Relaxed structures: I4/mmm Pt2Si(112) on Pnma CaZrO3(100)

2 cells of Pt2Si(112) on 1 of CaZrO3(100), with [1-10] along [001]; the film is strained by +0.1% and −1.9% in the plane and +1.1% along its normal. The learned potential PET-MAD placed the film on the substrate, for up to three pairs of terminations. DFT then relaxed up to 6 Å on each side of the interface, with the rest of the substrate held and the rest of the film rigid, and the same atoms of each slab alone.

The interface (14 Ca, 42 O, 24 Pt, 12 Si and 14 Zr atoms), relaxed in r2SCAN+rVV10:
106
Lattice="5.572 0 0 0 7.9986 0 0 0 44.8" pbc="T T F"
O 3.696 0.136 6.935
O 3.696 3.867 6.93
O 0.54 2.001 7.426
Ca 2.909 6.001 7.609
Zr 5.404 0.099 7.848
Zr 5.404 3.903 7.844
Ca 2.717 2.005 7.886
O 5.246 6 7.889
O 1.7 4.42 8.912
O 1.697 7.573 8.916
O 4.57 0.414 9.612
O 4.569 3.583 9.608
Ca 0.105 6 10.335
O 2.192 2 10.376
Zr 2.747 0.003 10.629
Zr 2.748 3.997 10.63
O 3.389 5.998 10.825
Ca 5.497 2.001 11.02
O 1.116 4.466 11.82
O 1.117 7.531 11.821
O 3.882 0.454 12.386
O 3.882 3.545 12.386
Ca 2.711 5.999 13.235
O 0.597 2 13.297
Zr 0 0 13.536
Zr 0 3.999 13.536
Ca 2.861 2 13.838
O 4.975 5.999 13.775
O 1.69 4.454 14.687
O 1.69 7.544 14.687
O 4.475 0.454 15.268
O 4.475 3.545 15.268
Ca 0.075 5.999 16.117
O 2.189 2 16.18
Zr 2.786 0 16.419
Zr 2.786 3.999 16.419
Ca 5.497 2 16.721
O 3.383 5.999 16.658
O 1.096 4.454 17.57
O 1.096 7.544 17.57
O 3.882 0.454 18.151
O 3.882 3.545 18.151
Ca 2.711 5.999 19
O 0.597 2 19.063
Zr 0 0 19.302
Zr 0 3.999 19.302
O 4.975 5.999 19.541
Ca 2.861 2 19.604
O 1.69 4.454 20.453
O 1.69 7.544 20.453
O 4.464 0.477 21.002
O 4.464 3.521 21.002
O 2.235 1.999 22.026
Ca 0.079 5.998 21.98
Zr 2.806 4.013 22.157
Zr 2.806 7.983 22.157
O 3.377 5.998 22.38
Ca 5.504 1.998 22.46
O 1.123 4.386 23.345
O 1.122 7.611 23.344
O 4 0.38 23.856
O 4 3.617 23.857
O 0.495 1.998 24.686
Ca 2.847 5.995 24.736
Ca 2.735 1.997 24.932
O 5.145 5.998 25.03
Zr 0.054 0.004 25.101
Zr 0.055 3.992 25.101
O 2.03 4.122 25.822
O 2.029 7.866 25.821
Si 2.454 3.986 27.474
Si 2.453 7.997 27.473
Pt 3.89 1.992 27.674
Pt 1.109 1.992 27.906
Pt 0.97 5.991 27.938
Pt 3.699 5.992 27.954
Pt 3.843 0.04 29.817
Si 5.246 1.992 29.803
Pt 3.843 3.945 29.817
Pt 1.084 3.991 29.828
Pt 1.084 7.992 29.828
Si 5.207 5.992 29.864
Si 2.454 0.001 31.819
Pt 1.054 1.993 31.844
Si 2.454 3.987 31.819
Pt 3.854 1.994 31.858
Pt 1.048 5.993 31.851
Pt 3.831 5.993 31.851
Si 5.244 1.994 33.881
Pt 1.071 3.995 33.869
Pt 3.843 3.996 33.87
Si 5.244 5.994 33.881
Pt 1.071 7.995 33.869
Pt 3.843 7.995 33.87
Pt 1.064 2.026 35.88
Pt 3.85 2.025 35.881
Pt 1.064 6.025 35.88
Pt 3.85 6.024 35.881
Si 2.459 0.022 35.959
Si 2.459 4.021 35.959
Pt 1.046 0.04 37.875
Pt 3.882 0.038 37.873
Pt 1.046 4.039 37.875
Pt 3.882 4.037 37.873
Si 5.248 2.039 37.979
Si 5.248 6.039 37.979

The strained slab of I4/mmm Pt2Si(112) alone (24 Pt and 12 Si atoms), relaxed in r2SCAN+rVV10:
36
Lattice="5.572 0 0 0 7.9986 0 0 0 24" pbc="T T F"
Si 2.601 3.981 6.877
Si 2.601 7.981 6.877
Pt 1.255 1.982 7.014
Pt 3.946 1.982 7.014
Pt 1.255 5.981 7.014
Pt 3.946 5.981 7.014
Si 5.387 1.983 8.934
Si 5.387 5.982 8.934
Pt 1.206 3.982 8.979
Pt 3.996 3.983 8.979
Pt 1.206 7.982 8.979
Pt 3.996 7.982 8.979
Pt 1.201 1.985 10.99
Pt 4 1.985 10.991
Si 2.6 3.985 10.972
Pt 1.201 5.984 10.99
Pt 4 5.984 10.991
Si 2.6 7.984 10.972
Si 5.386 1.986 13.021
Pt 1.214 3.987 13.01
Pt 3.986 3.988 13.01
Si 5.386 5.985 13.021
Pt 1.214 7.987 13.01
Pt 3.986 7.987 13.01
Pt 1.207 2.017 15.021
Pt 3.993 2.017 15.021
Pt 1.207 6.017 15.021
Pt 3.993 6.016 15.021
Si 2.601 0.014 15.1
Si 2.601 4.013 15.1
Pt 1.188 0.031 17.016
Pt 4.024 0.03 17.014
Pt 1.188 4.031 17.016
Pt 4.024 4.029 17.014
Si 5.391 2.031 17.119
Si 5.391 6.031 17.119
